Relaxed point defects in Cu2ZnSiTe3S (Cm)

Each is one defect in a periodic cell, named by the atoms that it adds and removes. Nearby atoms may have rearranged, and its site needn't be the most stable one. Unless it was free, the lattice is the bulk crystal's, which may come from another functional.

Zn in place of one S atom (Cu12S5Si6Te18Zn7, charge -4), relaxed in r2SCAN:
48
Lattice="3.9906 -8.2361 -5.7614 4.1595 -8.2361 5.7606 -8.1501 -8.2361 0.0008" pbc="T T T"
Zn 3.195 -8.284 -4.952
S -0.155 -12.302 -4.369
Zn -2.701 -16.458 -3.815
Si -1.927 -12.325 -3.053
Zn 1.866 -12.29 -3.078
Si 1.867 -8.247 -3.068
Te -2.131 -14.507 -1.783
Te -2.073 -18.398 -1.747
Te -5.939 -10.292 -1.683
Te 2.136 -18.528 -1.585
Te 2.112 -14.492 -1.551
Te -2.019 -10.328 -1.486
Te 1.955 -6.215 -1.505
Te -2.001 -6.03 -1.532
Te 1.959 -10.216 -1.442
Te 6.431 -14.579 -0.979
Cu -0.116 -14.783 -0.254
Cu -0.055 -18.314 -0.19
Cu -4.05 -14.204 -0.082
Cu 4.147 -10.473 -0.084
Cu 4.143 -18.656 0.054
Cu 4.112 -14.27 0.08
Cu -4.024 -10.463 0.077
Cu -0.024 -10.114 0.128
Cu -0.014 -6.426 0.111
Cu -3.966 -5.902 0.082
Cu 0.615 -22.922 0.226
Cu 0.661 -1.828 0.269
Te 0.024 -12.556 1.005
Te 0.176 -20.565 1.148
Te -4.008 -16.456 1.243
Te -3.799 -8.21 1.248
S -0.149 -16.509 1.261
S -4.12 -12.35 1.261
S 4.002 -12.323 1.267
Te 0.071 -4.119 1.264
Te 3.816 -16.474 1.365
S 0.125 -8.277 1.473
Zn 5.962 -12.443 2.537
Zn -2.122 -12.344 2.47
Si -1.852 -16.479 2.609
Si 2.137 -12.115 2.664
Si -1.708 -8.256 2.653
Zn 1.68 -16.398 2.797
Si -5.885 -12.481 2.802
Zn 2.082 -8.247 3.015
Te -1.752 -14.454 4.11
Te 2.47 -10.18 4.725

Zn in place of one S atom (Cu12S5Si6Te18Zn7, charge -3, atomic moments summing to 0.6 μB), loosely relaxed in r2SCAN:
48
Lattice="3.9906 -8.2361 -5.7614 4.1595 -8.2361 5.7606 -8.1501 -8.2361 0.0008" pbc="T T T"
Zn 3.468 -8.18 -4.837
S -0.165 -12.347 -4.357
Zn -2.522 -16.752 -3.67
Si 1.942 -8.196 -3.09
Si -1.933 -12.412 -3.044
Zn 1.849 -12.315 -3.039
Te -2.161 -14.583 -1.773
Te -5.911 -10.339 -1.652
Te -1.988 -18.56 -1.569
Te 2.037 -14.524 -1.556
Te 2.182 -18.556 -1.531
Te -2.017 -10.408 -1.483
Te 1.991 -10.211 -1.474
Te 1.933 -6.228 -1.461
Te -2.016 -6.038 -1.475
Te 6.18 -14.365 -1.385
Cu 0.203 -22.639 -0.171
Cu -0.163 -14.775 -0.217
Cu 0.056 -18.314 -0.063
Cu -4.076 -14.256 -0.062
Cu 4.029 -14.247 0.044
Cu 4.111 -10.533 -0.043
Cu 4.192 -18.661 0.123
Cu -4 -10.597 0.119
Cu 0.001 -10.167 0.098
Cu -0.036 -6.475 0.138
Cu -3.989 -5.972 0.126
Cu 0.722 -1.846 0.322
Te 0.025 -12.561 1.049
Te 0.144 -20.566 1.211
Te -3.971 -16.515 1.241
S -0.12 -16.49 1.315
S 3.992 -12.361 1.31
Te -3.81 -8.302 1.259
Te 0.126 -4.152 1.291
Te 3.882 -16.441 1.376
S -4.152 -12.458 1.389
S 0.098 -8.341 1.461
Zn 5.93 -12.467 2.593
Zn -2.076 -12.393 2.564
Si -1.837 -16.519 2.65
Si 2.14 -12.095 2.727
Si -1.718 -8.307 2.675
Zn 1.737 -16.415 2.832
Si -5.913 -12.402 2.765
Zn 2.073 -8.337 2.923
Te -1.774 -14.506 4.176
Te 2.519 -10.059 4.83

Zn in place of one Te atom (Cu12S6Si6Te17Zn7, charge -2), loosely relaxed in r2SCAN:
48
Lattice="3.9906 -8.2361 -5.7614 4.1595 -8.2361 5.7606 -8.1501 -8.2361 0.0008" pbc="T T T"
S -0.001 -12.573 -4.521
S 3.88 -8.266 -4.413
Zn -1.882 -16.491 -3.54
Zn 1.883 -12.448 -3.106
Si 2.144 -8.292 -3.1
Si -1.668 -12.148 -2.97
Te -2.006 -14.422 -1.684
Te -2.034 -18.495 -1.622
Te 2.047 -18.41 -1.596
Te -6.232 -10.258 -1.614
Te 2.081 -6.255 -1.592
Te -1.931 -6.1 -1.585
Te 2.089 -14.513 -1.51
Te 1.953 -10.283 -1.539
Te 6.13 -14.321 -1.426
Te -2.376 -9.857 -0.913
Cu -4.065 -5.928 -0.272
Cu -0.053 -14.656 -0.072
Cu -3.995 -14.179 -0.079
Cu 4.058 -10.507 -0.08
Cu 4.063 -18.903 -0.027
Cu -0.024 -18.348 -0.05
Cu 0.095 -6.376 0.002
Cu -0.076 -1.858 0.013
Cu 0.013 -22.824 0.12
Cu 4.042 -14.294 0.092
Cu -0.046 -10.001 0.073
Cu -4.527 -10.504 0.219
Zn -3.715 -8.284 1.033
Te -3.927 -16.473 1.166
Te 0.12 -12.373 1.158
Te 0.169 -4.125 1.229
Te 0.229 -20.543 1.264
Te 4.141 -16.617 1.262
S -0.053 -16.487 1.318
S 4.02 -12.348 1.303
S -4.178 -12.387 1.392
S 0.173 -8.16 1.412
Si -1.775 -8.153 2.491
Si -1.818 -16.507 2.606
Zn 6.088 -12.384 2.564
Si 2.255 -12.329 2.62
Si -5.912 -12.355 2.744
Zn -2.1 -12.323 2.695
Zn 2.079 -8.172 2.746
Zn 1.867 -16.536 2.768
Te -1.996 -14.538 4.206
Te 2.1 -10.362 4.204

Zn in place of one Te atom (Cu12S6Si6Te17Zn7, charge -4), loosely relaxed in r2SCAN:
48
Lattice="3.9906 -8.2361 -5.7614 4.1595 -8.2361 5.7606 -8.1501 -8.2361 0.0008" pbc="T T T"
S -0.068 -12.391 -4.522
S 3.86 -8.212 -4.429
Zn -1.633 -16.244 -3.856
Zn 1.865 -12.417 -3.154
Si 2.115 -8.209 -3.145
Si -1.73 -12.231 -2.961
Zn -2.304 -8.295 -2.774
Te -1.932 -18.384 -1.81
Te -2.045 -14.479 -1.68
Te 2.065 -18.418 -1.568
Te 2.063 -14.503 -1.57
Te -6.197 -10.211 -1.579
Te 1.982 -10.224 -1.599
Te 1.946 -6.193 -1.594
Te 6.112 -14.335 -1.494
Te -2.293 -10.312 -1.078
Te -2.344 -6.455 -0.956
Cu 4.18 -10.318 -0.285
Cu -0.047 -18.3 -0.058
Cu -0.064 -14.643 -0.065
Cu -4.098 -14.163 -0.118
Cu 4.062 -18.696 0.005
Cu 4.037 -14.163 0.018
Cu -0.106 -1.829 0.009
Cu -0.025 -22.786 0.073
Cu -0.013 -10.095 0.06
Cu -0.017 -6.482 0.065
Cu -4.448 -10.399 0.295
Cu -4.54 -6.197 0.389
Zn -3.403 -8.311 0.805
S 4.185 -12.146 1.06
Te -3.924 -16.435 1.175
Te 0.197 -12.419 1.22
Te 0.172 -4.142 1.207
Te 0.214 -20.519 1.261
Te 4.059 -16.437 1.316
S -0.042 -16.477 1.375
S -4.184 -12.383 1.372
S 0.23 -8.281 1.447
Zn 6.03 -12.299 2.5
Si -1.734 -8.238 2.481
Si -1.824 -16.455 2.638
Si 2.547 -12.681 2.606
Zn -2.053 -12.288 2.628
Si -5.905 -12.336 2.712
Zn 2.131 -8.333 2.816
Te -2.026 -14.453 4.179
Te 2.115 -10.518 4.208

Zn in place of one Te atom (Cu12S6Si6Te17Zn7, charge -3, atomic moments summing to 0.5 μB), loosely relaxed in r2SCAN:
48
Lattice="3.9906 -8.2361 -5.7614 4.1595 -8.2361 5.7606 -8.1501 -8.2361 0.0008" pbc="T T T"
S -0.201 -12.373 -4.373
S 3.869 -8.182 -4.441
Zn -1.77 -16.19 -3.781
Zn 1.879 -12.404 -3.096
Si 2.126 -8.185 -3.144
Si -1.92 -12.333 -2.996
Te -1.906 -18.366 -1.826
Te 2.049 -14.537 -1.594
Te -2.075 -14.429 -1.599
Te -6.153 -10.203 -1.554
Te 2.042 -10.204 -1.604
Te 1.935 -6.185 -1.575
Te 2.094 -18.439 -1.536
Te 6.107 -14.309 -1.538
Te -2.089 -10.384 -1.348
Te -2.389 -6.508 -0.891
Cu 4.227 -10.307 -0.275
Cu -0.028 -18.265 -0.071
Cu -4.131 -14.16 -0.074
Cu -0.046 -22.784 0.016
Cu -0.036 -14.603 -0.049
Cu 4.035 -14.132 -0.024
Cu -4.198 -10.555 0.049
Cu 0.061 -10.127 0.04
Cu -0.073 -1.81 0.008
Cu 4.064 -18.712 0.078
Cu -0.042 -6.486 0.072
Cu -4.601 -6.201 0.476
Zn -3.541 -8.344 0.894
S 4.175 -12.137 1.063
Te 0.145 -20.519 1.227
Te -3.927 -16.44 1.196
Te 0.226 -12.406 1.24
Te 0.169 -4.134 1.186
Te 4.088 -16.397 1.289
S -0.043 -16.455 1.361
S -4.121 -12.374 1.372
S 0.203 -8.31 1.427
Zn 5.977 -12.29 2.546
Si -1.755 -8.304 2.474
Si -1.817 -16.449 2.643
Si 2.561 -12.673 2.638
Si -5.885 -12.309 2.671
Zn -2.014 -12.296 2.651
Zn 2.091 -8.353 2.815
Zn 1.865 -16.442 2.911
Te -2.014 -14.455 4.182
Te 2.113 -10.512 4.258

Zn in place of one Si atom (Cu12S6Si5Te18Zn7, charge -2), loosely relaxed in r2SCAN:
48
Lattice="3.9906 -8.2361 -5.7614 4.1595 -8.2361 5.7606 -8.1501 -8.2361 0.0008" pbc="T T T"
S -4.074 -16.474 -4.529
S -0.148 -12.344 -4.415
Zn -2.238 -16.479 -3.158
Si -1.899 -12.356 -3.096
Zn 2.231 -8.243 -3.129
Zn 1.862 -12.294 -3.021
Te 2.036 -18.472 -1.557
Te 2.034 -14.482 -1.57
Te -6.079 -10.236 -1.59
Te -2.037 -18.59 -1.53
Te -2.043 -14.354 -1.548
Te 6.109 -14.341 -1.521
Te -2.028 -10.366 -1.529
Te 2.042 -10.258 -1.486
Te 2.042 -6.218 -1.493
Te -2.03 -6.117 -1.516
Cu 0.023 -22.853 -0.031
Cu 4.051 -18.719 0.007
Cu -0.011 -18.316 -0.002
Cu -0.009 -14.632 -0.022
Cu -4.102 -14.163 -0.007
Cu 4.03 -14.225 0.005
Cu -4.08 -10.515 -0.005
Cu 4.047 -10.545 0.014
Cu 0.007 -10.094 0.007
Cu 0.015 -6.375 0.026
Cu -4.092 -5.943 -0.005
Cu 0.047 -1.858 -0.041
Te 0.162 -20.6 1.202
Te -3.926 -16.473 1.184
Te 4.151 -16.477 1.209
Te 0.146 -12.38 1.222
Te -3.912 -8.244 1.2
Te 0.125 -4.103 1.233
S -0.065 -16.469 1.337
S -0.049 -8.245 1.344
S 4.024 -12.381 1.363
S -4.14 -12.342 1.363
Si -1.822 -16.466 2.648
Zn 1.985 -16.472 2.625
Si 2.267 -12.368 2.677
Zn 6.04 -12.43 2.72
Si -5.91 -12.349 2.674
Zn -2.115 -12.342 2.655
Si -1.805 -8.242 2.653
Zn 1.972 -8.236 2.675
Te -1.937 -14.465 4.194
Te 2.136 -10.368 4.244

Si in place of one S atom (Cu12S5Si7Te18Zn6, charge -2), relaxed in r2SCAN:
48
Lattice="3.9906 -8.2361 -5.7614 4.1595 -8.2361 5.7606 -8.1501 -8.2361 0.0008" pbc="T T T"
Si 3.985 -8.227 -4.672
S -0.14 -12.343 -4.393
Zn -2.38 -16.509 -3.167
Si 2.282 -8.244 -3.172
Si -1.9 -12.365 -3.07
Zn 1.879 -12.31 -3.054
Te 2.074 -18.468 -1.553
Te -6.082 -10.264 -1.585
Te -2.005 -18.61 -1.497
Te 2.054 -14.49 -1.548
Te -2.034 -14.358 -1.528
Te 6.141 -14.332 -1.522
Te -2.047 -10.363 -1.505
Te 2.017 -10.208 -1.506
Te 2.009 -6.254 -1.534
Te -2.044 -6.108 -1.509
Cu 0.003 -22.746 -0.02
Cu 4.092 -18.72 0.016
Cu 0.038 -18.258 0.002
Cu -0.009 -14.65 -0.029
Cu -4.108 -14.177 -0.031
Cu 4.067 -14.22 0.008
Cu -4.098 -10.488 0.031
Cu 4.063 -10.528 -0.014
Cu -0.017 -10.086 0.012
Cu 0.003 -6.433 0.023
Cu -4.092 -5.963 0.031
Cu 0.043 -1.946 -0.025
Te 0.189 -20.534 1.192
Te -3.92 -16.473 1.195
Te 0.141 -12.39 1.174
Te 0.103 -4.163 1.21
Te 4.171 -16.474 1.262
Te -3.927 -8.239 1.259
S -0.06 -16.446 1.363
S -4.172 -12.352 1.352
S 4.009 -12.365 1.351
S -0.007 -8.265 1.37
Zn 6.063 -12.406 2.645
Zn -2.121 -12.346 2.63
Si -1.791 -8.241 2.639
Si -1.822 -16.466 2.674
Zn 1.958 -16.472 2.682
Si 2.233 -12.353 2.664
Si -5.938 -12.349 2.683
Zn 2.006 -8.249 2.717
Te -1.931 -14.45 4.199
Te 2.178 -10.383 4.255

Si in place of one S atom (Cu12S5Si7Te18Zn6, charge -1, atomic moments summing to 0.6 μB), relaxed in r2SCAN:
48
Lattice="3.9906 -8.2361 -5.7614 4.1595 -8.2361 5.7606 -8.1501 -8.2361 0.0008" pbc="T T T"
Si 4.007 -8.26 -4.577
S -0.144 -12.351 -4.395
Zn -2.309 -16.444 -3.118
Si -1.893 -12.372 -3.061
Zn 1.874 -12.314 -3.06
Si 2.212 -8.224 -3.131
Te -6.048 -10.267 -1.598
Te -2.001 -18.591 -1.501
Te 2.061 -18.474 -1.533
Te 2.048 -14.48 -1.542
Te -2.014 -14.342 -1.491
Te 6.101 -14.342 -1.546
Te -2.045 -10.364 -1.51
Te 2.015 -10.205 -1.507
Te 2.001 -6.24 -1.512
Te -2.037 -6.107 -1.516
Cu 0.041 -22.833 -0.141
Cu 0.035 -1.87 -0.132
Cu 4.078 -18.728 0.028
Cu 0.019 -18.349 0.028
Cu 0.013 -14.647 0.009
Cu -4.104 -14.176 -0.026
Cu 4.056 -14.217 0.017
Cu -4.078 -10.492 0.045
Cu 4.065 -10.521 -0.024
Cu -0.013 -10.064 0.016
Cu -0.011 -6.378 0.049
Cu -4.073 -5.968 0.038
Te 0.171 -20.656 1.209
Te -3.922 -16.473 1.187
Te 0.147 -12.373 1.181
Te 0.122 -4.072 1.208
S -0.049 -16.491 1.34
Te 4.16 -16.473 1.253
S 3.999 -12.354 1.338
Te -3.919 -8.238 1.261
S -4.16 -12.356 1.359
S -0.037 -8.236 1.366
Si -1.813 -16.49 2.641
Zn 6.025 -12.408 2.644
Zn -2.118 -12.336 2.641
Zn 1.948 -16.473 2.687
Si 2.234 -12.362 2.662
Si -5.92 -12.326 2.685
Si -1.804 -8.241 2.663
Zn 1.99 -8.25 2.678
Te -1.88 -14.478 4.17
Te 2.126 -10.381 4.223

Si in place of one Te atom (Cu12S6Si7Te17Zn6, charge -2), relaxed in r2SCAN:
48
Lattice="3.9906 -8.2361 -5.7614 4.1595 -8.2361 5.7606 -8.1501 -8.2361 0.0008" pbc="T T T"
S -0.115 -12.365 -4.459
S 3.961 -8.229 -4.403
Zn -1.829 -16.454 -3.324
Zn 1.866 -12.404 -3.094
Si -1.846 -12.346 -3.081
Si 2.197 -8.235 -3.126
Te -2.022 -18.563 -1.576
Te 2.046 -18.426 -1.573
Te 2.048 -14.522 -1.573
Te -2.039 -14.37 -1.565
Te 2.031 -10.232 -1.564
Te 2.027 -6.242 -1.554
Te 6.131 -14.358 -1.54
Te -2.097 -10.384 -1.471
Te -6.067 -10.216 -1.517
Te -2.101 -6.099 -1.494
Cu 0.014 -22.852 0.011
Cu 4.065 -18.739 -0.028
Cu -0.001 -18.312 -0.021
Cu -0.006 -14.627 -0.026
Cu -4.088 -14.178 -0.026
Cu 4.056 -14.201 -0.026
Cu 4.082 -10.486 -0.045
Cu -0.022 -10.071 -0.023
Cu -0.031 -6.414 -0.022
Cu 0.003 -1.825 -0.007
Cu -4.083 -10.335 0.216
Cu -4.089 -6.142 0.189
Si -3.867 -8.234 1.059
Te 0.169 -20.581 1.228
Te -3.933 -16.47 1.201
Te 4.2 -16.479 1.222
Te 0.159 -12.363 1.202
Te 0.158 -4.133 1.203
S -0.062 -16.47 1.349
S -4.143 -12.346 1.343
S 4.055 -12.337 1.296
S -0.072 -8.242 1.346
Si -2.034 -8.243 2.471
Si 2.297 -12.389 2.64
Si -1.82 -16.467 2.676
Zn 1.94 -16.485 2.742
Si -5.883 -12.345 2.678
Zn -2.117 -12.335 2.693
Zn 6.046 -12.318 2.662
Zn 1.911 -8.255 2.65
Te -1.913 -14.474 4.238
Te 2.145 -10.38 4.212

Si in place of one Te atom (Cu12S6Si7Te17Zn6, charge -1, atomic moments summing to 0.6 μB), relaxed in r2SCAN:
48
Lattice="3.9906 -8.2361 -5.7614 4.1595 -8.2361 5.7606 -8.1501 -8.2361 0.0008" pbc="T T T"
S -0.151 -12.365 -4.441
S 3.942 -8.229 -4.438
Zn -1.944 -16.392 -3.364
Zn 1.865 -12.394 -3.094
Si -1.891 -12.348 -3.081
Si 2.196 -8.236 -3.12
Te -2.011 -18.52 -1.621
Te 2.029 -18.411 -1.584
Te 2.052 -14.511 -1.572
Te -2.038 -14.374 -1.575
Te 2.053 -10.235 -1.564
Te 2.041 -6.238 -1.56
Te 6.119 -14.337 -1.533
Te -2.069 -10.379 -1.479
Te -6.056 -10.22 -1.522
Te -2.082 -6.139 -1.46
Cu 0.01 -22.851 -0.013
Cu 4.05 -18.745 -0.031
Cu -0.017 -18.311 -0.028
Cu -0.005 -14.63 -0.031
Cu -4.084 -14.196 -0.021
Cu 4.052 -14.201 -0.01
Cu 4.102 -10.51 -0.038
Cu 0.005 -10.075 -0.027
Cu 0.006 -6.401 -0.016
Cu 0.015 -1.839 -0.018
Cu -4.05 -10.341 0.207
Cu -4.108 -6.161 0.219
Si -3.86 -8.282 1.113
Te 0.155 -20.58 1.207
Te -3.93 -16.483 1.204
Te 4.212 -16.484 1.22
Te 0.147 -12.366 1.2
Te 0.161 -4.127 1.206
S -0.06 -16.471 1.345
S -4.129 -12.355 1.333
S 4.011 -12.356 1.338
S -0.036 -8.241 1.332
Si -1.953 -8.221 2.483
Si -1.817 -16.474 2.671
Zn 1.947 -16.492 2.716
Si 2.243 -12.369 2.676
Si -5.876 -12.341 2.666
Zn -2.116 -12.33 2.697
Zn 6.035 -12.319 2.661
Zn 1.934 -8.238 2.664
Te -1.909 -14.484 4.238
Te 2.135 -10.367 4.232

Si in place of one Cu atom (Cu11S6Si7Te18Zn6, charge +3), loosely relaxed in r2SCAN:
48
Lattice="3.9906 -8.2361 -5.7614 4.1595 -8.2361 5.7606 -8.1501 -8.2361 0.0008" pbc="T T T"
S -4.175 -16.365 -4.526
S -0.104 -12.369 -4.425
Zn -2.036 -16.455 -3.068
Si -1.792 -12.413 -3.065
Zn 1.908 -12.353 -3.096
Si 2.074 -8.184 -3.082
Te -2.023 -10.409 -1.553
Te 2.037 -10.203 -1.578
Te -2.084 -18.592 -1.537
Te 2.056 -18.444 -1.504
Te 2.075 -14.465 -1.541
Te -2.013 -14.372 -1.51
Te 6.042 -14.368 -1.532
Te -6.059 -10.269 -1.544
Te 2.022 -6.225 -1.511
Te -2.055 -6.137 -1.533
Si 0.016 -22.792 -0.089
Cu -0.048 -18.278 -0.076
Cu 4.077 -18.765 0.012
Cu 0.033 -14.667 0.004
Cu -4.086 -14.186 -0.028
Cu -4.037 -10.554 0.007
Cu 4.005 -10.502 -0.001
Cu -0.005 -10.089 0.011
Cu -0.038 -6.374 0.016
Cu 0.042 -1.79 -0.049
Cu 4.039 -14.216 0.064
Cu -4.047 -5.993 0.068
Te 0.134 -20.606 1.225
Te -3.95 -16.467 1.181
Te 4.188 -16.494 1.196
Te 0.135 -12.383 1.196
Te -3.865 -8.287 1.19
Te 0.174 -4.09 1.193
S -4.102 -12.381 1.349
S 3.958 -12.339 1.33
S -0.035 -8.23 1.34
S -0.076 -16.503 1.354
Si -1.855 -16.573 2.616
Si -5.859 -12.29 2.628
Zn -2.11 -12.228 2.627
Zn 1.966 -8.37 2.629
Zn 1.94 -16.504 2.688
Si 2.221 -12.374 2.68
Zn 5.864 -12.387 2.7
Si -1.779 -8.231 2.678
Te -1.869 -14.476 4.236
Te 2.132 -10.396 4.258

Si in place of one Cu atom (Cu11S6Si7Te18Zn6, charge +2, atomic moments summing to 0.6 μB), loosely relaxed in r2SCAN:
48
Lattice="3.9906 -8.2361 -5.7614 4.1595 -8.2361 5.7606 -8.1501 -8.2361 0.0008" pbc="T T T"
S -0.112 -12.369 -4.422
S 3.883 -8.272 -4.334
Zn -2.129 -16.48 -3.057
Si -1.828 -12.398 -3.084
Zn 1.89 -12.355 -3.067
Si 2.083 -8.282 -3.003
Te -2.056 -10.392 -1.558
Te -2.069 -18.603 -1.519
Te 2.058 -18.449 -1.542
Te 2.094 -14.476 -1.524
Te -2.015 -14.364 -1.521
Te 6.107 -14.349 -1.547
Te 1.989 -10.264 -1.472
Te -6.109 -10.216 -1.542
Te 2.031 -6.255 -1.5
Te -2.022 -6.128 -1.526
Si 0.142 -22.893 -0.103
Cu -0.02 -18.289 -0.074
Cu 4.069 -18.765 0.006
Cu 0.034 -14.666 -0.018
Cu -4.079 -14.194 -0.023
Cu -4.085 -10.507 -0.013
Cu 4.027 -10.526 0.013
Cu -0.068 -10.072 0.032
Cu -0.015 -6.368 0.03
Cu -4.059 -5.974 0.02
Cu -0.008 -1.797 -0.012
Cu 4.097 -14.232 0.062
Te 0.14 -20.597 1.196
Te -3.936 -16.475 1.17
Te 4.209 -16.513 1.22
Te 0.167 -12.38 1.168
Te -3.92 -8.251 1.196
Te 0.15 -4.093 1.209
S -0.053 -16.501 1.333
S -4.14 -12.351 1.307
S -0.059 -8.223 1.347
S 3.996 -12.36 1.35
Zn -2.116 -12.182 2.526
Si -1.828 -16.514 2.603
Si -5.877 -12.292 2.628
Zn 1.967 -8.328 2.632
Zn 1.957 -16.481 2.676
Si 2.243 -12.372 2.677
Zn 5.929 -12.39 2.718
Si -1.809 -8.217 2.67
Te -1.782 -14.364 4.059
Te 2.119 -10.383 4.24

Si in place of one Zn atom (Cu12S6Si7Te18Zn5, charge +2), loosely relaxed in r2SCAN:
48
Lattice="3.9906 -8.2361 -5.7614 4.1595 -8.2361 5.7606 -8.1501 -8.2361 0.0008" pbc="T T T"
S -4.1 -16.487 -4.403
S -0.143 -12.365 -4.432
Si -1.916 -12.329 -3.165
Si -2.193 -16.477 -3.077
Zn 1.885 -12.355 -3.105
Si 2.182 -8.244 -3.05
Te -2.034 -18.562 -1.556
Te -2.024 -14.39 -1.554
Te -6.11 -10.232 -1.57
Te 2.039 -18.481 -1.519
Te 2.054 -14.463 -1.523
Te 6.128 -14.312 -1.524
Te -2.023 -10.384 -1.531
Te 2.037 -10.242 -1.528
Te 2.053 -6.24 -1.529
Te -2.019 -6.133 -1.53
Cu 0.038 -22.899 -0.011
Cu 4.065 -18.748 0.014
Cu -0.012 -18.305 -0.012
Cu 0.013 -14.633 0
Cu -4.077 -14.227 -0.004
Cu 4.075 -14.187 0.007
Cu -4.101 -10.516 -0.032
Cu 4.052 -10.486 0.01
Cu -0.016 -10.061 0.016
Cu -0.001 -6.403 0.007
Cu -4.093 -5.965 -0.026
Cu 0.015 -1.828 -0.026
Te 0.118 -20.609 1.176
Te -3.934 -16.476 1.217
Te 4.28 -16.474 1.183
Te 0.149 -12.352 1.192
Te -4.031 -8.252 1.205
Te 0.155 -4.121 1.176
S -0.049 -16.476 1.336
S -4.1 -12.357 1.311
S 4.007 -12.348 1.339
S -0.1 -8.229 1.363
Zn 1.982 -16.476 2.65
Si -5.873 -12.388 2.587
Si -1.811 -16.475 2.65
Zn -2.097 -12.358 2.661
Si 2.256 -12.365 2.671
Zn 6.007 -12.363 2.662
Si -1.798 -8.238 2.739
Zn 1.952 -8.233 2.69
Te -1.941 -14.483 4.198
Te 2.116 -10.365 4.239

Zn in place of one Cu atom (Cu23S12Si12Te36Zn13, charge +1), relaxed in r2SCAN:
96
Lattice="-12.3095 0 -5.7598 0.1689 -8.2361 11.522 0.1689 8.2361 11.522" pbc="T T T"
Zn -10.281 -0.008 -3.067
Te -10.184 -2.131 -1.529
Te -10.192 2.123 -1.523
Cu -8.15 -1.844 -0.003
Cu -8.152 1.835 0.005
Te -12.07 -0.005 1.207
Te -3.926 -0.016 1.2
S -8.208 -0.007 1.34
S -0.045 -0.026 1.356
Zn -10.235 -4.061 2.634
Si -9.961 0.009 2.66
Zn -6.204 -0.006 2.687
Si -1.844 0.009 2.677
Zn -10.263 4.1 2.664
Te -10.015 -6.23 4.176
Te -6.019 -2.131 4.231
Te -10.093 -1.984 4.227
Te -1.947 -1.989 4.222
Te -10.105 1.991 4.233
Te -1.958 1.998 4.239
Te -6.031 2.123 4.225
Te -10.101 6.227 4.23
Zn -12.131 -6.366 5.702
Cu -8.026 -5.964 5.783
Cu -8.061 -2.276 5.762
Cu 0.081 -2.273 5.764
Cu -3.99 -1.837 5.757
Cu -4.008 1.839 5.768
Cu -8.072 2.274 5.756
Cu 0.074 2.269 5.771
Cu -8.063 5.95 5.759
Te -3.812 -4.123 6.946
Te -11.986 -4.07 7.006
Te -7.903 0 6.957
Te -11.985 4.117 6.96
Te -3.831 4.115 6.958
S -8.101 -4.118 7.101
S 0.046 -4.123 7.093
S -4.046 -0.004 7.104
S -8.12 4.112 7.098
S 0.03 4.116 7.1
Si -9.832 -4.13 8.44
Zn -6.07 -4.116 8.433
Si -1.708 -4.078 8.399
Zn -10.168 -0.001 8.423
Si -5.802 0 8.422
Zn -2.034 0.011 8.435
Si -9.873 4.118 8.416
Zn -6.102 4.103 8.426
Si -1.727 4.108 8.415
Te -1.94 -6.115 9.94
Te -5.943 -6.244 9.988
Te -10.023 -2.131 9.985
Te -1.877 -2.12 9.993
Te -5.949 -1.994 9.984
Te -5.941 1.99 9.989
Te -10.014 2.125 9.978
Te -1.872 2.13 9.989
Te -1.872 6.099 9.988
Te -5.946 6.235 9.981
Cu -3.924 -2.276 11.525
Cu -7.989 -1.843 11.517
Cu 0.165 -1.819 11.492
Cu -7.985 1.834 11.515
Cu 0.158 1.841 11.524
Cu -12.053 2.278 11.509
Cu -3.913 2.278 11.518
Cu -3.918 5.944 11.516
Cu 0.164 6.38 11.509
Cu -3.936 -5.975 11.554
Te -7.83 -4.12 12.716
Te -11.898 0.001 12.707
Te -3.742 0 12.712
Te -7.809 4.111 12.71
S -3.976 -4.119 12.862
S -8.043 -0.003 12.86
S 0.118 -0.003 12.859
S -3.96 4.112 12.863
Si -5.733 -4.122 14.186
Zn -2.001 -4.114 14.222
Si -9.797 -0.048 14.164
Zn -6.01 -0.011 14.183
Si -1.64 0 14.175
Si -5.71 4.119 14.184
Zn -1.947 4.113 14.195
Te -5.858 -2.125 15.744
Te -1.79 -1.987 15.747
Te -1.777 1.989 15.747
Te -5.849 2.119 15.739
Cu 0.24 -2.283 17.279
Cu -3.832 -1.848 17.28
Cu -3.819 1.832 17.277
Te -7.719 -0.01 18.479
S -3.874 -0.007 18.617
Zn -1.858 -0.056 19.923
Si -5.619 -0.006 19.952
